Relaxed crystal structures

SrPbHf2O6 (Imm2), relaxed in HSE06:
{"group": "Imm2", "cell": {"a": 5.811, "b": 8.147, "c": 5.835}, "sites": [["Sr", "2a", 0, 0, 0], ["Pb", "2b", 0, 0.5, 0.031], ["Hf", "4d", 0, 0.2491, 0.5081], ["O", "2a", 0, 0, 0.4277], ["O", "2b", 0, 0.5, 0.5714], ["O", "8e", 0.2503, 0.2079, 0.7556]]}

SrCaSn2O6 (Imm2), relaxed in HSE06:
{"group": "Imm2", "cell": {"a": 5.683, "b": 7.965, "c": 5.673}, "sites": [["Sr", "2a", 0, 0, 0], ["Ca", "2b", 0, 0.5, 0.0312], ["Sn", "4d", 0, 0.2501, 0.5101], ["O", "2a", 0, 0, 0.4274], ["O", "2b", 0, 0.5, 0.6126], ["O", "8e", 0.2584, 0.198, 0.7508]]}

SrCaSn2O6 (R3), relaxed in HSE06:
{"group": "R3", "cell": {"a": 5.549, "c": 15.701}, "sites": [["Sr", "3a", 0, 0, 0.362], ["Ca", "3a", 0, 0, 0.6316], ["Sn", "3a", 0, 0, 0.1502], ["Sn", "3a", 0, 0, 0.8373], ["O", "9b", 0.3171, 0.0293, 0.2324], ["O", "9b", -0.3165, -0.0621, 0.751]]}

SrMgSn2O6 (R3), relaxed in HSE06:
{"group": "R3", "cell": {"a": 5.464, "c": 14.723}, "sites": [["Sr", "3a", 0, 0, 0.362], ["Mg", "3a", 0, 0, 0.6281], ["Sn", "3a", 0, 0, 0.1406], ["Sn", "3a", 0, 0, 0.834], ["O", "9b", 0.3133, -0.0051, 0.226], ["O", "9b", -0.3112, -0.077, 0.737]]}

SrMgSn2O6 (C2/m), relaxed in HSE06:
{"group": "C2/m", "cell": {"a": 5.427, "b": 9.273, "c": 6.31, "beta": 109.42}, "sites": [["Sr", "2c", 0, 0, 0.5], ["Mg", "2b", 0, 0.5, 0], ["Sn", "4g", 0, 0.1686, 0], ["O", "4i", 0.2157, 0, 0.189], ["O", "8j", 0.24, 0.3348, 0.1759]]}

SrGa2SnO6 (C2/m), relaxed in HSE06:
{"group": "C2/m", "cell": {"a": 5.218, "b": 9.004, "c": 6.139, "beta": 104.65}, "sites": [["Sr", "2c", 0, 0, 0.5], ["Sn", "2b", 0, 0.5, 0], ["Ga", "4g", 0, 0.1686, 0], ["O", "4i", 0.2083, 0, 0.1766], ["O", "8j", 0.228, 0.3322, 0.1762]]}

SrMgSn2O6 (P-31m), relaxed in HSE06:
{"group": "P-31m", "cell": {"a": 5.337, "c": 5.957}, "sites": [["Sr", "1b", 0, 0, 0.5], ["Mg", "1a", 0, 0, 0], ["Sn", "2c", "1/3", "2/3", 0], ["O", "6k", 0.3334, 0, 0.1805]]}

SrGa2GeO6 (C2/m), relaxed in HSE06:
{"group": "C2/m", "cell": {"a": 5.018, "b": 8.746, "c": 6.102, "beta": 104.6}, "sites": [["Sr", "2c", 0, 0, 0.5], ["Ge", "2b", 0, 0.5, 0], ["Ga", "4g", 0, 0.1685, 0], ["O", "4i", 0.229, 0, 0.1737], ["O", "8j", 0.215, 0.3418, 0.1719]]}

SrGa2GeO6 (C2/m), relaxed in r2SCAN:
{"group": "C2/m", "cell": {"a": 5.023, "b": 8.747, "c": 6.109, "beta": 104.57}, "sites": [["Sr", "2c", 0, 0, 0.5], ["Ge", "2b", 0, 0.5, 0], ["Ga", "4g", 0, 0.1686, 0], ["O", "4i", 0.229, 0, 0.1741], ["O", "8j", 0.2152, 0.3413, 0.1726]]}

SrZnGe2O6 (C2/m), relaxed in HSE06:
{"group": "C2/m", "cell": {"a": 5.059, "b": 8.69, "c": 6.242, "beta": 109}, "sites": [["Sr", "2c", 0, 0, 0.5], ["Zn", "2b", 0, 0.5, 0], ["Ge", "4g", 0, 0.1677, 0], ["O", "4i", 0.2028, 0, 0.1772], ["O", "8j", 0.2518, 0.3214, 0.1722]]}

SrZnGe2O6 (Cm), relaxed in HSE06:
{"group": "Cm", "cell": {"a": 5.056, "b": 8.658, "c": 6.066, "beta": 105.7}, "sites": [["Sr", "2a", 0.345, 0, 0.5], ["Zn", "2a", 0.0322, 0.5, 0.0314], ["Ge", "4b", 0.0071, 0.1675, -0.0258], ["O", "2a", -0.061, 0, 0.1583], ["O", "2a", 0.093, 0, 0.8038], ["O", "4b", -0.1209, 0.3183, 0.1585], ["O", "4b", 0.13, 0.3235, 0.8084]]}

SrMgGe2O6 (R3), relaxed in HSE06:
{"group": "R3", "cell": {"a": 5.119, "c": 14.563}, "sites": [["Sr", "3a", 0, 0, 0.362], ["Mg", "3a", 0, 0, 0.6226], ["Ge", "3a", 0, 0, 0.1427], ["Ge", "3a", 0, 0, 0.8261], ["O", "9b", 0.3228, 0.0131, 0.2213], ["O", "9b", -0.3208, -0.0987, 0.7409]]}

SrCdGe2O6 (C2/m), relaxed in r2SCAN:
{"group": "C2/m", "cell": {"a": 5.229, "b": 8.923, "c": 6.283, "beta": 109.04}, "sites": [["Sr", "2c", 0, 0, 0.5], ["Cd", "2b", 0, 0.5, 0], ["Ge", "4g", 0, 0.1681, 0], ["O", "4i", 0.185, 0, 0.1795], ["O", "8j", 0.2667, 0.3111, 0.1788]]}

SrMgGe2O6 (C2/m), relaxed in HSE06:
{"group": "C2/m", "cell": {"a": 5.035, "b": 8.647, "c": 6.209, "beta": 107.83}, "sites": [["Sr", "2c", 0, 0, 0.5], ["Mg", "2b", 0, 0.5, 0], ["Ge", "4g", 0, 0.168, 0], ["O", "4i", 0.2039, 0, 0.1747], ["O", "8j", 0.2456, 0.3238, 0.1708]]}
